Relaxed structures: I4/mmm ZrH2(101) on P63/mmc Os(0001)

8 cells of ZrH2(101) on 12 of Os(0001), with [10-1] along [11-20]; the film is strained by +1.0% and −3.6% in the plane and +1.1% along its normal. The learned potential PET-MAD placed the film on the substrate, for up to three pairs of terminations. DFT then relaxed up to 6 Å on each side of the interface, with the rest of the substrate held and the rest of the film rigid, and the same atoms of each slab alone.

The interface (64 H, 72 Os and 32 Zr atoms), relaxed in r2SCAN+rVV10:
168
Lattice="-5.4569 0 0 0 -14.1775 0 0 0 35.84" pbc="T T F"
Os -5.454 -12.6 6.611
Os -2.725 -12.6 6.611
Os -4.089 -10.237 6.611
Os -1.361 -10.237 6.611
Os -5.454 -7.874 6.611
Os -2.725 -7.874 6.611
Os -4.089 -5.511 6.611
Os -1.361 -5.511 6.611
Os -5.454 -3.148 6.611
Os -2.725 -3.148 6.611
Os -4.089 -0.785 6.611
Os -1.361 -0.785 6.611
Os -4.09 -13.389 8.698
Os -1.361 -13.389 8.698
Os -5.454 -11.026 8.698
Os -2.725 -11.026 8.698
Os -4.09 -8.663 8.698
Os -1.361 -8.663 8.698
Os -5.454 -6.3 8.698
Os -2.725 -6.3 8.698
Os -4.09 -3.937 8.698
Os -1.361 -3.937 8.698
Os -5.454 -1.574 8.698
Os -2.725 -1.574 8.698
Os -2.728 -12.602 10.878
Os 0.001 -12.602 10.878
Os -4.092 -10.239 10.878
Os -1.364 -10.239 10.878
Os -2.728 -7.876 10.878
Os 0.001 -7.876 10.878
Os -4.092 -5.513 10.878
Os -1.364 -5.513 10.878
Os -2.728 -3.15 10.878
Os 0.001 -3.15 10.878
Os -4.092 -0.787 10.878
Os -1.364 -0.787 10.878
Os -2.729 -11.013 13.048
Os -4.106 -13.378 13.053
Os -1.366 -13.38 13.054
Os -5.455 -11.014 13.059
Os -4.095 -8.643 13.068
Os -1.377 -8.642 13.061
Os -2.727 -6.277 13.073
Os 0 -6.291 13.071
Os -4.104 -3.927 13.07
Os -1.372 -3.925 13.074
Os -5.456 -1.56 13.053
Os -2.73 -1.572 13.066
Os -2.739 -12.608 15.161
Os -0.019 -12.601 15.184
Os -4.084 -10.245 15.181
Os -1.361 -10.231 15.173
Os -2.751 -7.852 15.202
Os -0.017 -7.898 15.212
Os -4.099 -5.515 15.227
Os -1.348 -5.51 15.219
Os -2.755 -3.168 15.217
Os -0.021 -3.126 15.197
Os -4.082 -0.77 15.178
Os -1.364 -0.791 15.19
Os -2.681 -11.065 17.232
Os -1.44 -13.431 17.303
Os -4.092 -13.332 17.308
Os -5.447 -11.011 17.323
Os -4.133 -8.725 17.319
Os -1.434 -8.688 17.318
Os -5.401 -6.386 17.346
Os -4.202 -3.953 17.339
Os -1.386 -3.907 17.323
Os -2.698 -1.599 17.337
Os -5.431 -1.518 17.271
Os -2.712 -6.226 17.358
H -2.233 -9.011 19.006
H -5.22 -10.9 19.127
H -5.168 -7.134 19.064
H -2.465 -5.698 19.111
H -4.954 -3.841 19.073
H -2.464 -1.941 19.128
H -5.142 -0.327 19.368
Zr -0.484 -12.692 19.81
Zr -3.271 -10.847 19.789
Zr -0.519 -2.111 19.825
Zr -3.251 -0.205 19.832
H -2.392 -12.621 19.906
Zr -0.425 -9.062 19.853
Zr -3.264 -7.402 19.85
Zr -0.547 -5.478 19.866
Zr -3.135 -3.794 19.863
H -1.331 -10.829 20.603
H -1.335 -7.316 20.621
H -4.062 -5.564 20.619
H -4.051 -2.051 20.621
H -1.339 -0.307 20.625
H -4.107 -12.618 20.653
H -4.017 -9.131 20.659
H -1.296 -3.787 20.692
H -0.47 -12.677 21.962
H -3.143 -10.925 21.968
H -0.424 -9.123 21.977
H -3.136 -7.35 21.972
H -0.399 -5.579 21.982
H -3.143 -3.806 21.985
H -0.404 -2.008 21.977
H -3.165 -0.238 21.972
Zr -4.023 -12.664 22.725
Zr -1.261 -10.892 22.715
Zr -3.972 -9.127 22.702
Zr -1.234 -7.347 22.71
Zr -3.957 -5.579 22.713
Zr -1.234 -3.801 22.711
Zr -3.971 -2.03 22.71
Zr -1.27 -0.266 22.721
H -2.07 -12.666 23.426
H -4.782 -10.884 23.434
H -2.041 -9.115 23.437
H -4.758 -7.355 23.439
H -2.026 -5.575 23.441
H -4.758 -3.808 23.439
H -2.041 -2.045 23.439
H -4.785 -0.271 23.436
H -3.748 -12.671 24.792
H -1.019 -10.899 24.792
H -3.748 -9.127 24.792
H -1.019 -7.354 24.792
H -3.748 -5.582 24.792
H -1.019 -3.81 24.792
H -3.748 -2.038 24.792
H -1.019 -0.266 24.792
Zr -1.824 -12.671 25.498
Zr -4.553 -10.899 25.498
Zr -1.824 -9.127 25.498
Zr -4.553 -7.355 25.498
Zr -1.824 -5.583 25.498
Zr -4.553 -3.81 25.498
Zr -1.824 -2.038 25.498
Zr -4.553 -0.266 25.498
H -5.347 -12.672 26.277
H -2.618 -10.9 26.277
H -5.347 -9.128 26.277
H -2.618 -7.356 26.277
H -5.347 -5.583 26.277
H -2.618 -3.811 26.277
H -5.347 -2.039 26.277
H -2.618 -0.267 26.277
H -1.573 -12.675 27.631
H -4.301 -10.902 27.631
H -1.573 -9.13 27.631
H -4.301 -7.358 27.631
H -1.573 -5.586 27.631
H -4.301 -3.814 27.631
H -1.573 -2.041 27.631
H -4.301 -0.269 27.631
Zr -5.088 -12.674 28.309
Zr -2.36 -10.902 28.309
Zr -5.088 -9.129 28.309
Zr -2.36 -7.357 28.309
Zr -5.088 -5.585 28.309
Zr -2.36 -3.813 28.309
Zr -5.088 -2.041 28.309
Zr -2.36 -0.268 28.309
H -3.209 -12.671 29.201
H -0.48 -10.899 29.201
H -3.209 -9.127 29.201
H -0.48 -7.355 29.201
H -3.209 -5.583 29.201
H -0.48 -3.811 29.201
H -3.209 -2.038 29.201
H -0.48 -0.266 29.201

The strained slab of I4/mmm ZrH2(101) alone (64 H and 32 Zr atoms), relaxed in r2SCAN+rVV10:
96
Lattice="-5.4569 0 0 0 -14.1775 0 0 0 24" pbc="T T F"
H -2.798 -12.742 6.926
H -0.07 -10.97 6.927
H -2.799 -9.197 6.927
H -0.071 -7.425 6.927
H -2.799 -5.653 6.926
H -0.07 -3.881 6.926
H -2.799 -2.109 6.926
H -0.07 -0.337 6.926
Zr -0.921 -12.742 7.82
Zr -3.65 -10.97 7.82
Zr -0.922 -9.198 7.82
Zr -3.65 -7.425 7.82
Zr -0.922 -5.653 7.82
Zr -3.65 -3.881 7.82
Zr -0.922 -2.109 7.82
Zr -3.65 -0.337 7.82
H -4.443 -12.742 8.48
H -1.714 -10.97 8.48
H -4.443 -9.198 8.479
H -1.715 -7.425 8.479
H -4.443 -5.653 8.479
H -1.715 -3.881 8.479
H -4.443 -2.109 8.48
H -1.714 -0.336 8.479
H -0.691 -12.741 9.834
H -3.419 -10.969 9.834
H -0.691 -9.197 9.834
H -3.419 -7.425 9.834
H -0.691 -5.652 9.834
H -3.42 -3.88 9.834
H -0.691 -2.108 9.834
H -3.42 -0.336 9.834
Zr -4.204 -12.741 10.6
Zr -1.475 -10.969 10.6
Zr -4.204 -9.197 10.6
Zr -1.475 -7.425 10.599
Zr -4.204 -5.652 10.6
Zr -1.476 -3.88 10.6
Zr -4.204 -2.108 10.6
Zr -1.476 -0.336 10.6
H -2.271 -12.741 11.319
H -4.999 -10.969 11.319
H -2.27 -9.197 11.319
H -4.999 -7.424 11.319
H -2.271 -5.652 11.319
H -4.999 -3.88 11.319
H -2.271 -2.108 11.319
H -4.999 -0.336 11.319
H -3.927 -12.741 12.666
H -1.198 -10.968 12.666
H -3.927 -9.196 12.666
H -1.198 -7.424 12.666
H -3.927 -5.652 12.666
H -1.198 -3.88 12.666
H -3.927 -2.107 12.666
H -1.198 -0.335 12.666
Zr -2.003 -12.741 13.372
Zr -4.731 -10.969 13.372
Zr -2.003 -9.197 13.372
Zr -4.731 -7.424 13.372
Zr -2.003 -5.652 13.372
Zr -4.731 -3.88 13.372
Zr -2.003 -2.108 13.372
Zr -4.731 -0.336 13.372
H -0.069 -12.742 14.152
H -2.797 -10.969 14.152
H -0.069 -9.197 14.152
H -2.797 -7.425 14.152
H -0.069 -5.653 14.152
H -2.797 -3.881 14.152
H -0.069 -2.109 14.152
H -2.797 -0.336 14.152
H -1.752 -12.744 15.506
H -4.48 -10.972 15.506
H -1.752 -9.2 15.506
H -4.48 -7.428 15.506
H -1.752 -5.655 15.506
H -4.48 -3.883 15.506
H -1.752 -2.111 15.506
H -4.48 -0.339 15.506
Zr -5.267 -12.743 16.184
Zr -2.539 -10.971 16.184
Zr -5.267 -9.199 16.184
Zr -2.539 -7.427 16.184
Zr -5.267 -5.654 16.184
Zr -2.539 -3.882 16.184
Zr -5.267 -2.11 16.184
Zr -2.539 -0.338 16.184
H -3.388 -12.741 17.076
H -0.659 -10.969 17.076
H -3.388 -9.197 17.076
H -0.659 -7.424 17.076
H -3.388 -5.652 17.076
H -0.659 -3.88 17.076
H -3.388 -2.108 17.076
H -0.659 -0.336 17.076
